Relaxed structures: R-3m KLaO2(10-14) on P42/mnm MgH2(100)

3 cells of KLaO2(10-14) on 6 of MgH2(100), with [20-2-1] along [01-2]; the film is strained by +1.0% and −4.9% in the plane and +1.8% along its normal. The learned potential PET-MAD placed the film on the substrate, for up to three pairs of terminations. DFT then relaxed up to 6 Å on each side of the interface, with the rest of the substrate held and the rest of the film rigid, and the same atoms of each slab alone.

The interface (108 H, 21 K, 21 La, 54 Mg and 42 O atoms), relaxed in r2SCAN+rVV10:
246
Lattice="5.9754 4.4675 0 -5.9754 8.9351 0 0 0 51.84" pbc="T T F"
H -1.498 5.125 6.713
H 1.49 5.125 6.713
H 4.478 5.125 6.713
H -4.485 9.593 6.713
H -1.498 9.593 6.713
H 1.49 9.593 6.713
Mg -0.003 0.104 7.68
Mg -2.99 4.572 7.68
Mg -0.003 4.572 7.68
Mg 2.985 4.572 7.68
Mg -2.99 9.039 7.68
Mg -0.002 9.039 7.68
H -1.496 3.488 8.513
H 1.492 3.487 8.513
H 4.479 3.487 8.513
H -4.484 7.955 8.513
H -1.496 7.955 8.513
H 1.492 7.955 8.513
H 0 1.291 9.141
H -2.987 5.758 9.141
H 0 5.758 9.141
H 2.988 5.758 9.141
H -2.987 10.226 9.141
H 0 10.226 9.141
Mg -1.492 2.234 9.952
Mg 1.496 2.234 9.952
Mg -4.48 6.702 9.952
Mg -1.492 6.702 9.952
Mg 1.496 6.702 9.952
Mg -1.492 11.169 9.952
H 0.002 3.107 10.822
H 2.989 3.107 10.822
H -2.986 7.575 10.822
H 0.002 7.575 10.822
H 2.989 7.575 10.822
H 0.002 12.042 10.822
H -1.493 5.345 11.322
H 1.495 5.345 11.322
H 4.482 5.345 11.322
H -4.481 9.812 11.322
H -1.493 9.812 11.322
H 1.495 9.812 11.322
Mg 0 0 12.173
Mg -2.988 4.468 12.173
Mg 0 4.468 12.173
Mg 2.988 4.468 12.173
Mg -2.988 8.935 12.173
Mg 0 8.935 12.173
H -1.494 3.596 13.045
H 1.494 3.595 13.045
H 4.482 3.595 13.045
H -4.481 8.063 13.045
H -1.494 8.063 13.045
H 1.494 8.063 13.045
H 0 1.362 13.535
H -2.988 5.829 13.535
H 0 5.829 13.535
H 2.988 5.829 13.535
H -2.988 10.297 13.535
H 0 10.297 13.535
Mg -1.494 2.234 14.407
Mg 1.494 2.234 14.407
Mg -4.481 6.701 14.407
Mg -1.494 6.701 14.407
Mg 1.494 6.701 14.407
Mg -1.494 11.169 14.407
H 0 3.106 15.279
H 2.988 3.106 15.279
H -2.988 7.573 15.279
H 0 7.573 15.279
H 2.988 7.573 15.279
H 0 12.041 15.279
H -1.494 5.34 15.768
H 1.494 5.34 15.768
H 4.482 5.34 15.768
H -4.481 9.807 15.768
H -1.494 9.807 15.768
H 1.494 9.807 15.768
Mg 0 0 16.64
Mg -2.988 4.468 16.64
Mg 0 4.468 16.64
Mg 2.988 4.468 16.64
Mg -2.988 8.935 16.64
Mg 0 8.935 16.64
H -1.494 3.596 17.512
H 1.494 3.595 17.512
H 4.482 3.595 17.512
H -4.481 8.063 17.512
H -1.494 8.063 17.512
H 1.494 8.063 17.512
H 0 1.362 18.002
H -2.988 5.829 18.002
H 0 5.829 18.002
H 2.988 5.829 18.002
H -2.988 10.297 18.002
H 0 10.297 18.002
Mg -1.494 2.234 18.874
Mg 1.494 2.234 18.874
Mg -4.481 6.701 18.874
Mg -1.494 6.701 18.874
Mg 1.494 6.701 18.874
Mg -1.494 11.169 18.874
H 0 3.106 19.746
H 2.988 3.106 19.746
H -2.988 7.573 19.746
H 0 7.573 19.746
H 2.988 7.573 19.746
H 0 12.041 19.746
H -1.494 5.34 20.236
H 1.494 5.34 20.236
H 4.482 5.34 20.236
H -4.481 9.807 20.236
H -1.494 9.807 20.236
H 1.494 9.807 20.236
Mg -2.983 4.472 21.101
Mg 0.012 4.488 21.098
Mg 2.99 4.454 21.116
Mg -2.999 8.923 21.114
Mg -0.002 8.942 21.098
Mg -0.006 13.368 21.118
H -1.47 3.589 21.927
H -1.49 8.063 21.944
H 4.475 3.549 22.017
H 1.497 3.574 21.974
H -4.498 8.013 21.975
H 1.487 8.087 21.962
H 2.947 5.848 22.425
H 0.033 5.88 22.431
H 0.034 1.343 22.456
H -2.99 5.821 22.463
H -2.973 10.247 22.544
H -0.029 10.247 22.539
Mg 4.478 6.675 23.222
Mg 1.506 2.232 23.34
Mg -1.457 6.755 23.308
Mg 1.481 6.789 23.358
Mg 1.48 11.099 23.363
Mg -1.497 11.093 23.469
H -3.01 7.628 24.041
H 3.056 7.64 24.056
H -0.02 3.096 24.155
H 2.992 3.148 24.235
H -0.018 12.062 24.227
H 0 7.659 24.295
H -1.451 5.376 24.547
H 4.462 5.432 24.638
H 1.495 5.451 24.701
H -4.479 9.918 24.799
H 1.534 9.975 24.939
H -1.552 9.916 25.07
Mg -0.003 4.434 25.433
Mg -2.951 4.457 25.398
Mg 0.009 0.012 25.515
Mg -2.98 8.694 25.515
Mg 2.957 4.501 25.551
Mg 0.028 8.595 26.249
H 1.817 7.835 26.327
H 1.448 3.786 26.449
H -1.679 7.716 26.444
H -4.523 8.178 26.515
H -1.491 4.159 26.581
H 4.499 4.229 26.652
O 0.177 9.048 28.118
K -0.62 5.872 28.743
K 1.38 2.933 28.936
La 2.399 8.204 28.926
La 0.431 11.336 28.877
O 2.047 5.903 28.955
K -2.5 9.018 28.953
La 4.247 5.161 29.116
O -1.841 11.753 29.123
O -3.258 6.151 29.233
O -5.302 9.222 29.24
O -1.337 3.125 29.291
O 2.455 8.343 31.333
O 0.538 11.311 31.299
O 4.486 5.352 31.478
La -3.136 6.289 31.617
La -1.165 3.314 31.661
K 1.804 5.543 31.672
K -0.15 8.521 31.704
La -5.122 9.277 31.654
K -2.118 11.489 31.716
O 1.143 2.734 31.895
O -0.828 5.73 31.885
O -2.8 8.7 31.873
O -1.009 3.43 34.133
O -3.001 6.408 34.133
O -4.993 9.386 34.133
La 1.301 2.868 34.352
K 4.291 5.098 34.351
La -0.691 5.846 34.352
K 2.3 8.077 34.351
La -2.683 8.825 34.352
K 0.308 11.055 34.351
O 1.622 5.284 34.567
O -0.37 8.262 34.567
O -2.362 11.241 34.567
O 1.442 3.029 36.816
O -0.55 6.007 36.816
O -2.542 8.986 36.816
K -1.224 3.208 37.034
La 1.76 5.445 37.035
K -3.216 6.187 37.034
La -0.232 8.424 37.035
K -5.208 9.165 37.034
La -2.223 11.402 37.035
O 4.073 4.883 37.25
O 2.081 7.861 37.25
O 0.09 10.84 37.25
O 1.902 5.606 39.499
O -0.09 8.585 39.499
O -2.082 11.563 39.499
K 1.227 2.807 39.717
La 4.212 5.044 39.718
K -0.765 5.786 39.717
La 2.22 8.023 39.718
K -2.757 8.764 39.717
La 0.228 11.001 39.718
O -1.443 2.993 39.933
O -3.434 5.971 39.933
O -5.426 8.949 39.933
O 4.344 5.158 42.159
O 2.352 8.136 42.159
O 0.361 11.114 42.159
La -1.329 3.084 42.433
K 1.688 5.336 42.374
La -3.321 6.063 42.433
K -0.304 8.314 42.374
La -5.312 9.041 42.433
K -2.296 11.292 42.374
O 1.007 2.528 42.658
O -0.985 5.506 42.658
O -2.977 8.484 42.658
O -1.16 3.232 44.821
O -3.152 6.211 44.821
O -5.144 9.189 44.821
La 1.216 2.69 45.021
La -0.776 5.668 45.021
La -2.768 8.647 45.021
O 1.438 5.026 45.088
O -0.554 8.004 45.088
O -2.546 10.982 45.088
K 4.103 4.91 45.218
K 2.111 7.888 45.218
K 0.119 10.867 45.218

The strained slab of R-3m KLaO2(10-14) alone (21 K, 21 La and 42 O atoms), relaxed in r2SCAN+rVV10:
84
Lattice="5.9754 4.4675 0 -5.9754 8.9351 0 0 0 30.24" pbc="T T F"
K 1.37 2.977 6.984
K -0.622 5.955 6.984
K -2.614 8.934 6.984
La 4.277 5.189 7.136
O 2.05 5.83 7.057
La 2.286 8.167 7.136
O 0.059 8.808 7.057
La 0.294 11.145 7.136
O -1.933 11.787 7.057
O -1.331 3.156 7.313
O -3.323 6.135 7.313
O -5.315 9.113 7.313
O 4.471 5.342 9.479
O 2.479 8.32 9.479
O 0.487 11.299 9.479
La -1.154 3.306 9.725
La -3.145 6.285 9.725
La -5.137 9.263 9.725
K 1.811 5.526 9.78
K -0.181 8.505 9.78
K -2.173 11.483 9.78
O 1.14 2.722 9.97
O -0.852 5.7 9.97
O -2.844 8.678 9.97
O -1.032 3.407 12.219
O -3.024 6.385 12.219
O -5.016 9.364 12.219
La 1.278 2.845 12.437
K 4.269 5.075 12.437
La -0.714 5.823 12.437
K 2.277 8.054 12.437
La -2.706 8.802 12.437
K 0.285 11.032 12.437
O 1.599 5.261 12.653
O -0.393 8.239 12.653
O -2.385 11.218 12.653
O 1.419 3.006 14.901
O -0.573 5.984 14.901
O -2.564 8.963 14.901
K -1.247 3.185 15.12
La 1.737 5.422 15.12
K -3.239 6.164 15.12
La -0.254 8.401 15.12
K -5.231 9.142 15.12
La -2.246 11.379 15.12
O 4.05 4.86 15.336
O 2.058 7.838 15.336
O 0.067 10.817 15.336
O 1.879 5.583 17.584
O -0.113 8.562 17.584
O -2.105 11.54 17.584
K 1.204 2.784 17.802
La 4.189 5.021 17.803
K -0.788 5.763 17.802
La 2.197 8 17.803
K -2.779 8.741 17.802
La 0.205 10.978 17.803
O -1.466 2.97 18.019
O -3.457 5.948 18.019
O -5.449 8.927 18.019
O 4.321 5.135 20.245
O 2.329 8.113 20.245
O 0.338 11.091 20.245
La -1.352 3.062 20.519
K 1.665 5.313 20.46
La -3.344 6.04 20.519
K -0.327 8.291 20.46
La -5.335 9.018 20.519
K -2.318 11.269 20.46
O 0.984 2.505 20.744
O -1.008 5.483 20.744
O -3 8.461 20.744
O -1.183 3.209 22.907
O -3.175 6.188 22.907
O -5.167 9.166 22.907
La 1.193 2.667 23.107
La -0.799 5.646 23.107
La -2.791 8.624 23.107
O 1.415 5.003 23.174
O -0.577 7.981 23.174
O -2.569 10.959 23.174
K 4.08 4.887 23.303
K 2.088 7.865 23.303
K 0.096 10.844 23.303
